Relaxed structures: BiI3 on SnSe2

In the stack, the two sheets are strained by up to about 3% to share a cell.

The stack (Bi6I18Se26Sn13), relaxed in r2SCAN+rVV10:
63
Lattice="13.4447 0 0 -6.7224 11.6435 0 0 0 24.4171" pbc="T T F"
Se 11.377 0.599 6.975
Se 1.555 1.488 6.974
Se 5.173 2.385 6.976
Se 8.789 3.285 6.974
Se -1.034 4.175 6.965
Se 2.588 5.075 6.963
Se 6.201 5.971 6.973
Se -3.623 6.866 6.965
Se 0 7.765 6.959
Se 3.623 8.664 6.969
Se 7.237 9.552 6.976
Se -2.589 10.45 6.972
Se 1.034 11.348 6.971
Sn 0.001 0 8.587
Sn 3.62 0.896 8.585
Sn 7.24 1.79 8.586
Sn 10.86 2.686 8.581
Sn 1.036 3.583 8.572
Sn 4.652 4.48 8.581
Sn 8.274 5.374 8.581
Sn -1.551 6.268 8.564
Sn 2.069 7.168 8.566
Sn 5.688 8.061 8.583
Sn -4.137 8.955 8.579
Sn -0.519 9.852 8.573
Sn 3.102 10.748 8.582
Se 5.68 0.292 10.193
Se 9.307 1.192 10.195
Se -0.506 2.096 10.192
Se 3.104 2.997 10.189
Se 6.723 3.882 10.199
Se 10.354 4.769 10.182
Se 0.524 5.681 10.169
Se 4.131 6.581 10.185
Se 7.76 7.457 10.193
Se -2.071 8.342 10.178
Se 1.537 9.258 10.181
Se 5.167 10.154 10.198
Se -4.653 11.04 10.198
I 7.04 1.387 13.831
I 2.617 1.495 13.837
I 11.441 1.501 13.831
I 4.728 5.37 13.844
I 9.329 5.395 13.845
I 7.031 9.153 13.832
I -1.997 9.282 13.846
I 2.633 9.263 13.839
I 0.303 5.258 13.859
Bi 4.791 0.168 15.61
Bi 9.273 0.176 15.607
Bi -1.93 4.05 15.613
Bi 2.558 4.045 15.613
Bi -4.178 7.932 15.61
Bi 4.791 7.935 15.607
I 4.722 2.721 17.38
I 9.339 2.714 17.378
I 0.307 2.836 17.376
I -2 6.597 17.374
I 2.621 6.599 17.374
I 7.037 6.719 17.377
I -4.101 10.483 17.378
I 4.724 10.478 17.375
I 0.309 10.599 17.376
